Relaxed structures: MgAl2S4 on HfSeS

In the stack, the two sheets are strained by up to about 3% to share a cell.

The stack (Al14Hf7Mg7S35Se7), relaxed in r2SCAN+rVV10:
70
Lattice="9.7456 0 0 4.8728 8.4399 0 0 0 29.4199" pbc="T T F"
Se 2.087 0.401 6.999
Se 8.354 1.608 6.998
Se 4.871 2.813 6.998
Se 11.136 4.019 6.998
Se 7.658 5.226 6.998
Se 4.176 6.43 6.999
Se 10.443 7.634 6.998
Hf 0 0 8.608
Hf 6.266 1.205 8.605
Hf 2.783 2.411 8.607
Hf 9.05 3.618 8.609
Hf 5.568 4.824 8.607
Hf 11.833 6.028 8.609
Hf 8.353 7.232 8.608
S 4.18 0.798 9.987
S 10.441 2.01 10.001
S 6.959 3.22 9.987
S 3.475 4.418 9.995
S 9.747 5.626 10.003
S 6.264 6.832 10.001
S 12.533 8.04 9.997
S 0.308 0.168 13.424
S 3.788 1.38 13.444
S 7.273 2.576 13.442
S 10.756 3.787 13.424
S 4.493 4.995 13.431
S 7.967 6.199 13.426
S 11.443 7.4 13.431
Al 5.878 0.97 14.389
Al 9.363 2.178 14.382
Al 3.094 3.389 14.385
Al 6.576 4.593 14.385
Al 10.055 5.794 14.383
Al 13.536 7.003 14.382
Al 7.268 8.206 14.383
S 5.885 0.975 16.542
S 9.366 2.181 16.538
S 3.09 3.383 16.539
S 6.573 4.59 16.539
S 10.051 5.797 16.539
S 13.538 7.002 16.537
S 7.269 8.208 16.537
Mg 0.312 0.176 17.927
Mg 3.792 1.365 17.925
Mg 7.295 2.6 17.926
Mg 10.748 3.794 17.925
Mg 4.475 4.981 17.923
Mg 7.954 6.201 17.926
Mg 11.454 7.403 17.922
S 7.966 0.575 19.308
S 1.705 1.779 19.308
S 5.184 2.98 19.306
S 8.665 4.194 19.31
S 12.143 5.397 19.31
S 5.878 6.599 19.307
S 9.362 7.802 19.308
Al 7.967 0.571 21.463
Al 1.701 1.777 21.463
Al 5.183 2.984 21.461
Al 8.663 4.189 21.465
Al 12.145 5.395 21.465
Al 5.878 6.601 21.462
Al 9.359 7.806 21.464
S 0.309 0.169 22.418
S 3.79 1.376 22.414
S 7.27 2.581 22.417
S 10.752 3.787 22.415
S 4.488 4.993 22.419
S 7.966 6.199 22.417
S 11.448 7.403 22.417
